Relaxed surfaces of Zr6CO2 (P-31m)

Miller indices refer to the conventional cell with roughly a = 5.7 Å, c = 5.2 Å. A slab's termination, or an adsorbate's site, needn't be the most stable one. Unless it was free, the lattice is the bulk crystal's, which may come from another functional.

A (10-10) slab (3 C, 6 O and 18 Zr atoms), relaxed in r2SCAN+rVV10:
27
Lattice="5.2156 0 0 0 5.6695 0 0 0 28.0931" pbc="T T F"
Zr 1.346 1.116 7.617
Zr 3.869 4.554 7.617
O 2.608 2.835 7.656
C 0 0 9
Zr 3.911 1.857 9.156
Zr 1.305 3.813 9.156
Zr 1.297 0.935 10.747
Zr 3.919 4.734 10.747
O 2.608 2.835 10.795
O 2.608 0 12.399
Zr 3.919 1.892 12.428
Zr 1.297 3.778 12.428
Zr 1.309 0.967 14.047
C 0 2.835 14.047
Zr 3.906 4.702 14.047
O 2.608 0 15.694
Zr 3.919 1.892 15.665
Zr 1.297 3.778 15.665
Zr 1.297 0.935 17.346
O 2.608 2.835 17.298
Zr 3.919 4.734 17.346
Zr 3.911 1.857 18.937
Zr 1.305 3.813 18.937
C 0 0 19.093
O 2.608 2.835 20.437
Zr 1.346 1.116 20.477
Zr 3.869 4.554 20.477

A (10-11) slab (3 C, 6 O and 18 Zr atoms), relaxed in r2SCAN+rVV10 with the first 9 atoms held:
27
Lattice="5.6695 0 0 2.8347 7.1631 0 0 0 25.1178" pbc="T T F"
Zr 3.797 2.849 11.075
O 2.835 0.777 11.373
Zr 4.733 5.858 11.681
C 5.669 3.798 11.968
Zr 0.936 1.737 12.256
O 2.835 6.818 12.564
Zr 7.542 4.747 12.862
Zr 3.771 0.595 13.469
Zr 4.733 3.635 14.043
Zr 6.625 6.208 7.727
O 5.438 4.326 7.874
Zr 4.725 2.102 8.219
C 5.685 0.074 8.298
Zr 3.666 5.123 8.774
O 2.853 3.033 8.981
Zr 1.898 0.964 9.281
Zr 6.565 3.931 9.841
Zr 7.541 7 10.512
Zr 3.808 6.664 14.646
O 2.83 4.611 14.969
Zr 1.899 2.509 15.344
C 2.88 0.423 15.577
Zr 6.565 5.518 15.83
O 5.647 3.476 16.163
Zr 4.753 1.417 16.331
Zr 3.876 4.45 16.855
Zr 1.878 0.219 17.45

A (0001) slab (3 C, 6 O and 18 Zr atoms), relaxed in r2SCAN+rVV10:
27
Lattice="5.6695 0 0 -2.8347 4.9099 0 0 0 30.6469" pbc="T T F"
O 2.835 1.637 7.848
Zr 3.8 0.068 8.812
Zr 0.993 1.585 8.812
Zr 3.711 3.257 8.812
C 0 0 10.132
Zr 1.876 0 11.405
Zr -0.938 1.625 11.405
Zr 1.897 3.285 11.405
O 2.835 1.637 12.704
O 0 3.273 12.722
Zr 3.796 0 14.024
Zr 0.936 1.623 14.024
Zr -1.898 3.288 14.024
C 0 0 15.323
Zr 1.874 0 16.623
Zr -0.937 1.622 16.623
Zr 1.898 3.287 16.623
O 2.835 1.637 17.925
O 0 3.273 17.943
Zr 3.793 0 19.242
Zr 0.938 1.625 19.242
Zr -1.896 3.285 19.242
C 0 0 20.515
Zr -0.876 1.653 21.835
Zr 1.841 3.325 21.835
Zr -0.966 4.842 21.835
O 0 3.273 22.799

A (21-31) slab (12 C, 24 O and 72 Zr atoms), relaxed in r2SCAN+rVV10:
108
Lattice="11.119 0 0 -3.7794 14.9365 0 0 0 25.4904" pbc="T T F"
O 3.951 0.714 7.722
O 1.913 8.148 7.726
Zr 3.419 2.822 7.836
Zr 1.457 10.253 7.828
Zr 2.858 6.226 7.973
Zr 1.012 13.671 7.969
Zr 0.47 4.32 8.33
Zr -1.38 11.662 8.332
Zr 2.107 0.044 8.591
C 7.336 14.817 8.561
Zr 0.144 7.478 8.677
O 7.61 10.924 8.734
O 9.434 3.703 8.833
Zr 6.705 12.889 8.87
Zr 8.644 5.692 9.012
Zr 10.183 1.645 9.181
C 2.555 4.326 9.157
Zr 8.367 8.911 9.209
C 0.669 11.774 9.173
Zr 5.712 7.06 9.471
O 4.718 12.497 9.476
Zr 3.911 14.59 9.534
O 6.661 5.053 9.566
Zr 5.533 10.235 9.745
Zr 7.391 2.87 9.757
Zr 4.731 1.043 10.002
Zr 2.801 8.495 10.002
Zr 4.576 4.323 10.233
Zr 2.685 11.803 10.203
Zr 1.867 2.565 10.527
Zr -0.023 9.995 10.577
O 2.593 0.352 10.7
Zr 1.669 5.694 10.836
O 0.741 7.818 10.778
Zr -0.237 13.162 10.805
C 4.863 8.527 10.94
C 6.778 1.093 10.954
Zr 8.174 11.345 11.122
O -0.196 1.772 11.248
Zr 10.062 3.951 11.199
O -2.077 9.211 11.321
Zr -3.262 14.521 11.337
Zr -1.285 7.082 11.523
Zr 5.281 12.728 11.707
Zr 7.209 5.299 11.796
Zr 8.823 1.112 12.047
Zr 6.937 8.491 11.984
Zr 4.301 6.754 12.308
Zr 2.407 14.246 12.308
O 3.212 12.084 12.449
O 5.118 4.615 12.474
Zr 4.04 9.934 12.543
Zr 5.967 2.482 12.615
C 7.33 12.794 12.675
C 9.239 5.306 12.815
Zr 3.262 0.683 12.875
Zr 1.41 8.167 12.947
O 2.238 6.017 13.041
O 0.332 13.486 13.017
Zr 3.042 3.855 13.182
Zr 1.149 11.347 13.182
Zr 0.406 2.052 13.443
Zr -1.487 9.61 13.506
Zr -1.76 12.802 13.694
Zr 0.169 5.372 13.783
Zr 6.735 11.018 13.968
O 9.425 1.392 14.242
Zr 8.712 3.579 14.153
O 7.526 8.889 14.169
Zr 6.507 14.15 14.292
Zr 8.395 6.755 14.368
C 2.451 2.072 14.536
C 0.587 9.574 14.55
Zr 5.687 4.939 14.685
O 4.709 10.282 14.712
Zr 3.781 12.406 14.654
O 6.636 2.812 14.79
Zr 5.473 8.106 14.914
Zr 7.362 0.599 14.964
Zr 2.765 6.298 15.287
Zr 0.874 13.778 15.257
Zr 4.498 2.122 15.488
Zr 2.649 9.605 15.489
Zr 1.838 0.294 15.733
Zr -0.083 7.866 15.745
O -1.212 13.048 15.924
Zr 1.538 3.511 15.956
O 0.732 5.604 16.015
Zr -0.262 11.041 16.02
Zr 10.165 1.519 16.309
C 4.781 6.327 16.317
Zr 8.201 9.19 16.281
C 2.895 13.775 16.333
Zr 7.925 12.409 16.478
Zr -1.255 5.212 16.62
O 7.134 14.398 16.658
O 8.959 7.177 16.756
Zr 5.306 10.623 16.813
Zr 7.123 3.12 16.9
C 9.233 3.284 16.929
Zr 6.829 6.438 17.159
Zr 4.98 13.781 17.16
Zr 4.438 4.43 17.521
Zr 2.592 11.875 17.517
Zr 5.811 0.342 17.655
Zr 3.993 7.848 17.662
O 5.278 2.45 17.768
O 3.537 9.953 17.764

A (20-23) slab (8 C, 16 O and 48 Zr atoms), relaxed in r2SCAN+rVV10:
72
Lattice="5.6695 0 0 2.8347 18.0493 0 0 0 27.0591" pbc="T T F"
Zr 6.798 17.478 7.74
Zr 3.837 7.628 8.195
C 0.137 0.168 8.536
Zr 3.653 16.017 8.473
O 2.803 14.147 8.634
Zr 4.779 2.14 8.824
O 5.584 4.182 8.925
Zr 6.541 6.108 9.007
Zr 4.58 10.361 9.321
Zr 6.633 14.718 9.419
Zr 1.979 0.798 9.673
O 2.898 2.853 9.725
Zr 3.735 4.938 9.89
C 2.753 7.041 9.932
Zr 1.897 9.108 10.079
O 2.792 11.194 10.17
Zr 3.741 13.282 10.289
Zr 7.608 17.491 10.639
Zr 0.966 3.543 10.822
Zr 4.664 7.766 11.063
O 5.646 9.839 11.133
Zr 6.591 11.945 11.207
C 5.633 14.015 11.35
Zr 4.739 16.117 11.523
O 2.871 0.169 11.653
Zr 3.844 2.254 11.797
Zr 1.887 6.444 11.974
Zr 3.737 10.574 12.24
Zr 7.537 14.778 12.435
O 2.851 16.872 12.604
Zr 0.979 0.934 12.721
C 5.706 3.009 12.837
Zr 4.733 5.091 12.911
O 5.665 7.185 13.062
Zr 6.603 9.28 13.149
Zr 4.729 13.483 13.37
Zr 6.61 17.616 13.689
Zr 1.901 3.769 13.91
O 2.839 5.865 13.997
Zr 3.771 7.959 14.148
C 2.799 10.041 14.222
Zr 7.525 12.116 14.338
O 2.818 14.227 14.456
Zr 3.802 16.321 14.624
Zr 4.767 2.476 14.819
Zr 6.617 6.606 15.085
Zr 4.661 10.796 15.262
O 5.633 12.881 15.407
Zr 6.6 14.982 15.536
C 5.706 17.084 15.709
Zr 1.913 1.105 15.852
O 2.858 3.211 15.926
Zr 3.84 5.284 15.996
Zr 1.869 9.507 16.237
Zr 3.731 13.608 16.42
Zr 7.598 17.817 16.77
O 5.712 1.856 16.889
Zr 0.937 3.942 16.98
C 5.751 6.009 17.127
Zr 4.769 8.112 17.169
O 5.606 10.196 17.335
Zr 6.525 12.252 17.386
Zr 4.706 16.381 17.64
Zr 3.924 2.689 17.738
Zr 1.964 6.942 18.052
O 2.92 8.868 18.134
Zr 3.725 10.91 18.235
O 2.867 16.952 18.425
C 2.697 12.882 18.523
Zr 7.686 15.082 18.586
Zr 4.667 5.422 18.864
Zr 4.541 13.621 19.319

A (11-22) slab (12 C, 24 O and 72 Zr atoms), relaxed in r2SCAN+rVV10:
108
Lattice="7.7036 0 0 0 19.6396 0 0 0 26.5153" pbc="T T F"
O 0.589 1.8 7.641
O 0.589 17.84 7.641
Zr 1.516 0 7.718
Zr 1.831 3.381 8.012
Zr 1.981 6.631 8.029
Zr 1.999 9.82 8.004
Zr 1.981 13.009 8.029
Zr 1.831 16.259 8.012
C 3.453 0 8.485
Zr 4.364 1.798 9.171
Zr 4.319 4.985 9.236
Zr 4.358 8.126 9.163
Zr 4.358 11.513 9.163
Zr 4.319 14.655 9.236
Zr 4.364 17.842 9.171
O 5.966 3.366 9.344
O 5.966 16.274 9.344
O 5.933 6.571 9.351
O 5.933 13.069 9.351
C 2.077 4.996 9.495
C 2.077 14.644 9.495
Zr 7.494 1.694 9.745
Zr 7.488 4.98 9.708
Zr 7.488 14.659 9.708
Zr 7.494 17.946 9.745
Zr 7.466 8.218 9.766
Zr 7.466 11.422 9.766
Zr 2.221 0 10.857
Zr 2.244 3.322 11.026
Zr 2.218 9.82 10.987
Zr 2.244 16.318 11.026
Zr 2.263 6.589 11.066
Zr 2.263 13.051 11.066
C 7.695 0 11.306
O 3.815 1.62 11.281
O 3.84 8.235 11.321
C 7.666 9.82 11.334
O 3.84 11.405 11.321
O 3.815 18.02 11.281
Zr 5.466 0 11.63
Zr 5.425 3.303 11.66
Zr 5.408 6.537 11.69
Zr 5.434 9.82 11.683
Zr 5.408 13.102 11.69
Zr 5.425 16.337 11.66
Zr 0.202 1.583 12.95
Zr 0.194 8.205 12.915
Zr 0.194 11.435 12.915
Zr 0.202 18.056 12.95
Zr 0.173 4.906 12.952
Zr 0.173 14.734 12.952
O 1.766 3.246 13.258
C 5.617 4.903 13.258
O 1.766 6.554 13.258
O 1.766 13.086 13.258
C 5.617 14.736 13.258
O 1.766 16.393 13.258
Zr 3.33 1.583 13.565
Zr 3.358 4.906 13.563
Zr 3.337 8.205 13.6
Zr 3.337 11.435 13.6
Zr 3.358 14.734 13.563
Zr 3.33 18.056 13.565
Zr 5.827 6.537 14.825
Zr 5.801 9.82 14.833
Zr 5.827 13.102 14.825
Zr 5.769 0 14.886
Zr 5.81 3.303 14.855
Zr 5.81 16.337 14.855
C 3.539 0 15.209
O 7.42 1.62 15.234
O 7.394 8.235 15.194
C 3.568 9.82 15.181
O 7.394 11.405 15.194
O 7.42 18.02 15.234
Zr 1.268 6.589 15.449
Zr 1.268 13.051 15.449
Zr 1.287 3.322 15.49
Zr 1.313 9.82 15.528
Zr 1.287 16.318 15.49
Zr 1.311 0 15.659
Zr 3.768 8.218 16.749
Zr 3.768 11.422 16.749
Zr 3.74 1.694 16.771
Zr 3.747 4.98 16.808
Zr 3.747 14.659 16.808
Zr 3.74 17.946 16.771
C 1.455 4.996 17.021
C 1.455 14.644 17.021
O 5.269 3.366 17.172
O 5.302 6.571 17.164
O 5.302 13.069 17.164
O 5.269 16.274 17.172
Zr 6.871 1.798 17.344
Zr 6.915 4.985 17.279
Zr 6.915 14.655 17.279
Zr 6.871 17.842 17.344
Zr 6.876 8.126 17.353
Zr 6.876 11.513 17.353
C 0.078 0 18.03
Zr 1.701 3.381 18.503
Zr 1.55 6.631 18.486
Zr 1.532 9.82 18.511
Zr 1.55 13.009 18.486
Zr 1.701 16.259 18.503
Zr 2.015 0 18.798
O 2.942 1.8 18.874
O 2.942 17.84 18.874

A (2-1-11) slab (5 C, 10 O and 30 Zr atoms), relaxed in r2SCAN+rVV10:
45
Lattice="7.7036 0 0 1.4449 7.5669 0 0 0 27.4532" pbc="T T F"
O 5.867 0.502 8.01
C 5.656 4.67 8.513
Zr 5.711 6.895 8.533
Zr 7.854 4.38 8.647
Zr 2.265 1.899 8.731
Zr 5.434 2.404 8.93
Zr 3.411 4.793 8.995
Zr 9.035 7.423 8.959
O 3.911 1.033 9.971
O 1.778 3.598 10.023
Zr 7.868 2.252 11.026
Zr 5.811 4.812 10.985
Zr 3.701 7.335 11.047
C 9.139 7.546 11.212
Zr 1.252 5.287 11.414
Zr 5.425 0.212 11.484
Zr 3.359 2.74 11.464
O 7.374 3.981 12.494
O 5.295 6.484 12.482
Zr 0.181 0.157 13.49
Zr 5.793 2.683 13.523
Zr 3.725 5.181 13.515
C 3.531 2.921 13.727
Zr 3.337 0.66 13.939
Zr 1.269 3.158 13.93
Zr 6.882 5.684 13.964
O 7.392 1.86 14.96
O 3.213 6.924 14.971
Zr 5.81 0.554 16.039
Zr 3.703 3.101 15.989
Zr 1.637 5.629 15.969
C 7.072 5.862 16.241
Zr 6.898 3.589 16.427
Zr 4.806 6.073 16.406
Zr 1.251 1.03 16.468
O 5.284 2.244 17.43
O 3.151 4.808 17.483
Zr 3.651 1.048 18.458
Zr 1.628 3.437 18.523
Zr 7.176 5.986 18.494
Zr 4.797 3.942 18.722
Zr 6.912 1.461 18.806
C 1.406 1.171 18.94
Zr 2.797 6.513 18.92
O 1.196 5.34 19.443

A (3-1-21) slab (6 C, 12 O and 36 Zr atoms), relaxed in r2SCAN+rVV10:
54
Lattice="7.7036 0 0 -2.7275 10.7792 0 0 0 25.178" pbc="T T F"
Zr 1.55 9.582 7.635
Zr 4.859 9.901 7.858
C 1.487 7.431 8.085
Zr 3.686 7.205 8.187
O 1.715 3.222 8.524
Zr -0.754 7.604 8.459
O 3.779 0.644 8.653
Zr 5.809 4.747 8.834
Zr 1.271 5.277 8.898
Zr 0.085 2.157 9.251
Zr 3.48 2.654 9.402
O 5.34 6.65 9.734
C -2.717 10.765 9.844
Zr -0.438 10.443 9.881
Zr 5.456 0.202 10.103
O -0.256 4.185 10.227
Zr 1.641 8.034 10.433
Zr 4.822 8.607 10.74
Zr 3.726 5.579 10.984
Zr -0.778 6.167 11.358
O 1.139 10.015 11.44
Zr 5.777 3.155 11.534
C 3.487 3.411 11.579
Zr 1.238 3.684 11.882
O 3.236 7.586 12.038
Zr 0.182 0.683 12.095
Zr 3.31 1.273 12.371
Zr -0.42 8.978 12.807
O -0.346 2.665 13.14
Zr 2.708 9.569 13.083
Zr 1.651 6.568 13.296
C -0.597 6.84 13.599
Zr 4.816 7.097 13.644
O 1.751 0.236 13.738
Zr 3.668 4.084 13.82
Zr -0.837 4.672 14.194
Zr 5.771 1.645 14.438
Zr 1.249 2.217 14.745
O 3.146 6.066 14.951
Zr 5.138 10.05 15.075
C 2.879 10.266 15.334
Zr 0.601 10.588 15.297
O 5.253 3.601 15.444
Zr -0.59 7.598 15.776
Zr 2.805 8.094 15.927
Zr 1.619 4.974 16.28
Zr 4.784 5.505 16.344
O -0.89 9.608 16.525
Zr 3.643 2.648 16.719
O 1.175 7.03 16.654
Zr 6.908 3.047 16.991
C 1.402 2.82 17.093
Zr 5.735 0.35 17.32
Zr 1.34 0.669 17.543

A (0001) slab (3 C, 6 O and 18 Zr atoms), relaxed in r2SCAN+rVV10 with the first 9 atoms held:
27
Lattice="5.6695 0 0 -2.8347 4.9099 0 0 0 29.3425" pbc="T T F"
O 2.835 1.637 12.716
O 0 3.273 12.716
Zr 3.797 0 14.02
Zr 0.936 1.622 14.02
Zr -1.898 3.288 14.02
C 0 0 15.323
Zr 1.873 0 16.627
Zr -0.936 1.622 16.627
Zr 1.898 3.288 16.627
O 2.835 1.637 7.906
O 0 3.273 7.906
Zr 3.726 0 8.835
Zr 0.972 1.683 8.835
Zr -1.863 3.226 8.835
C 0 0 10.065
Zr 1.882 0 11.408
Zr -0.941 1.629 11.408
Zr 1.894 3.28 11.408
O 2.835 1.637 17.94
O 0 3.273 17.94
Zr 3.788 0 19.256
Zr 0.941 1.63 19.256
Zr -1.894 3.28 19.256
C 0 0 20.525
Zr 1.815 0 21.832
Zr -0.907 1.572 21.832
Zr 1.927 3.338 21.832

A (10-12) slab (5 C, 10 O and 30 Zr atoms), relaxed in r2SCAN+rVV10 with the first 16 atoms held:
45
Lattice="5.6695 0 0 0 11.119 0 0 0 27.2755" pbc="T T F"
O 2.835 10.897 11.722
Zr 3.797 1.835 12.106
Zr 4.707 7.394 12.105
O 0 9.451 12.49
Zr 0.936 0.403 12.867
Zr 1.898 5.962 12.866
C 0 2.447 13.257
Zr 4.733 4.49 13.648
Zr 3.771 10.05 13.649
O 0 6.561 14.025
Zr 1.873 3.058 14.409
Zr 0.962 8.618 14.409
O 2.835 5.115 14.793
Zr 4.733 1.626 15.169
Zr 3.771 7.186 15.17
C 2.835 9.229 15.561
Zr 3.947 10.617 7.726
Zr 0.868 9.194 8.421
C 0.105 0.181 8.62
Zr 3.784 7.691 9.131
Zr 4.759 2.102 9.166
O 5.563 4.146 9.517
Zr 1.955 0.667 9.818
Zr 0.92 6.033 9.821
O 2.871 2.706 10.153
Zr 3.746 4.733 10.595
Zr 4.726 10.307 10.609
C 2.804 6.769 10.912
Zr 0.941 3.24 11.326
Zr 1.88 8.82 11.319
Zr 1.893 0.162 15.977
Zr 0.941 5.715 15.962
O 2.823 2.228 16.344
Zr 3.799 4.27 16.678
Zr 4.746 9.867 16.666
O 0.015 0.767 17.106
Zr 0.895 2.802 17.466
Zr 1.809 8.396 17.493
C 0.014 4.832 17.894
Zr 3.885 1.463 18.073
Zr 4.684 6.958 18.271
O 5.591 8.816 18.285
Zr 1.879 5.578 18.922
O 2.824 7.427 19.043
Zr 4.594 3.998 19.527

A (2-1-13) slab (7 C, 14 O and 42 Zr atoms), relaxed in r2SCAN+rVV10:
63
Lattice="9.8198 0 0 4.9099 9.9762 0 0 0 25.3741" pbc="T T F"
Zr 9.819 0.853 7.796
Zr 6.443 0.985 7.757
Zr 3.337 1.159 7.821
O 11.418 8.884 7.834
C 4.919 2.675 8.139
Zr 3.279 4.048 8.897
Zr 6.54 4.04 8.879
Zr 9.84 3.69 8.951
Zr 6.481 8.345 9.031
Zr 13.03 8.39 9.017
O 3.266 6.23 9.09
O 6.499 6.202 9.058
Zr 9.81 8.602 9.153
C 4.906 9.896 9.725
Zr 1.648 1.427 10.323
Zr 8.197 1.434 10.324
Zr 4.926 1.553 10.369
O 8.189 3.775 10.429
O 11.469 3.764 10.455
Zr 8.208 6.084 10.543
Zr 4.896 5.995 10.614
Zr 11.416 6.078 10.595
C 9.8 7.548 11.195
Zr 4.913 9.034 11.785
Zr 8.193 9.055 11.814
Zr 11.444 9.051 11.822
O 6.545 1.382 11.948
O 3.285 1.393 11.95
Zr 9.816 3.635 12.06
Zr 3.26 3.691 12.077
Zr 6.569 3.689 12.05
C 4.91 5.143 12.687
Zr 3.251 6.598 13.324
Zr 6.56 6.595 13.297
Zr 9.823 6.651 13.314
O 6.535 8.894 13.424
O 13.095 8.904 13.426
Zr 1.627 1.232 13.56
Zr 8.195 1.236 13.552
Zr 4.906 1.252 13.589
C 9.839 2.739 14.179
Zr 8.224 4.208 14.779
Zr 11.431 4.202 14.831
Zr 4.924 4.291 14.76
O 8.171 6.523 14.92
O 11.451 6.512 14.945
Zr 4.894 8.734 15.005
Zr 8.172 8.859 15.051
Zr 11.443 8.853 15.05
C 4.914 0.39 15.649
Zr 9.83 1.684 16.221
Zr 3.338 1.942 16.343
O 3.321 4.084 16.316
O 6.554 4.056 16.284
Zr 6.61 1.897 16.357
Zr 9.799 6.597 16.423
Zr 3.28 6.247 16.495
Zr 6.54 6.238 16.477
C 4.901 7.611 17.235
O 8.222 1.402 17.541
Zr 6.483 9.128 17.553
Zr 13.197 9.302 17.617
Zr 9.821 9.433 17.578

A (11-21) slab (10 C, 20 O and 60 Zr atoms), relaxed in r2SCAN+rVV10:
90
Lattice="7.7036 0 0 -2.8899 15.1338 0 0 0 27.4532" pbc="T T F"
O 0.921 14.096 8.518
C -2.706 15.029 8.544
O 0.274 4.133 8.625
O 2.369 6.521 8.649
O -1.119 11.465 8.556
Zr -1.178 13.65 8.57
Zr 3.593 1.242 8.717
Zr 5.717 3.825 8.666
Zr 0.165 6.296 8.724
Zr 2.25 8.778 8.676
Zr 4.318 11.245 8.716
Zr 0.509 1.934 8.981
Zr -0.89 9.315 9.049
Zr 3.081 14.257 8.96
Zr 2.595 4.294 9.067
Zr 4.594 6.706 9.055
Zr 1.158 11.71 9.055
C 4.15 2.947 9.961
C 2.743 10.463 10.012
Zr 5.718 1.65 10.98
Zr -1.254 11.677 11.04
Zr 0.776 14.176 11.004
Zr 0.145 4.189 11.073
Zr 2.214 6.635 11.105
Zr 4.314 9.169 11.056
O 3.092 14.478 11.145
O 0.306 1.843 11.163
O 4.515 6.91 11.272
O -1.115 9.383 11.267
Zr -2.328 14.689 11.298
Zr 2.584 2.145 11.445
Zr 3.234 12.185 11.44
Zr 4.676 4.625 11.468
Zr -0.926 7.123 11.504
Zr 1.162 9.634 11.467
C -0.81 13.425 12.43
C 0.63 5.843 12.54
Zr 0.136 1.977 13.467
Zr 2.2 4.546 13.536
Zr 0.766 12.118 13.483
Zr 2.9 14.638 13.466
Zr 4.321 7.065 13.574
Zr -1.325 9.559 13.577
O 2.413 2.261 13.713
O 4.487 4.775 13.74
O 0.964 9.831 13.741
O 3.046 12.339 13.712
Zr 4.7 2.49 13.917
Zr -2.368 12.611 13.876
Zr -0.311 15.105 13.879
Zr -0.939 5.059 13.986
Zr 1.11 7.533 13.987
Zr 3.244 10.052 13.971
C 6.27 1.193 14.913
C 4.82 8.745 15.023
Zr -2.768 15.048 15.95
Zr 2.223 2.411 15.985
Zr 4.316 4.891 16.008
Zr 0.777 9.986 16.014
Zr 2.848 12.536 15.987
O 2.385 0.126 16.181
Zr -1.366 7.482 16.155
O 5.125 12.787 16.186
Zr 4.686 0.402 16.348
O 6.594 5.193 16.291
O 0.918 7.693 16.308
Zr 6.755 2.848 16.381
Zr 3.234 7.994 16.45
Zr 5.264 10.494 16.413
Zr -0.304 13.001 16.397
Zr 1.182 5.387 16.473
C 1.267 11.707 17.441
C 2.75 4.089 17.492
Zr 2.306 0.331 18.398
Zr 4.305 2.742 18.387
Zr 2.852 10.461 18.398
Zr 4.9 12.855 18.404
Zr 6.391 5.102 18.472
Zr 0.929 7.914 18.493
Zr 6.735 0.741 18.729
Zr 3.307 5.795 18.736
Zr -0.308 10.925 18.737
O 4.531 0.516 18.805
O 6.626 2.903 18.828
Zr 1.183 3.211 18.787
Zr 1.76 13.392 18.777
C -0.988 7.141 18.909
O 3.089 8.074 18.936
Zr 5.188 8.521 18.884
O 5.129 10.705 18.897
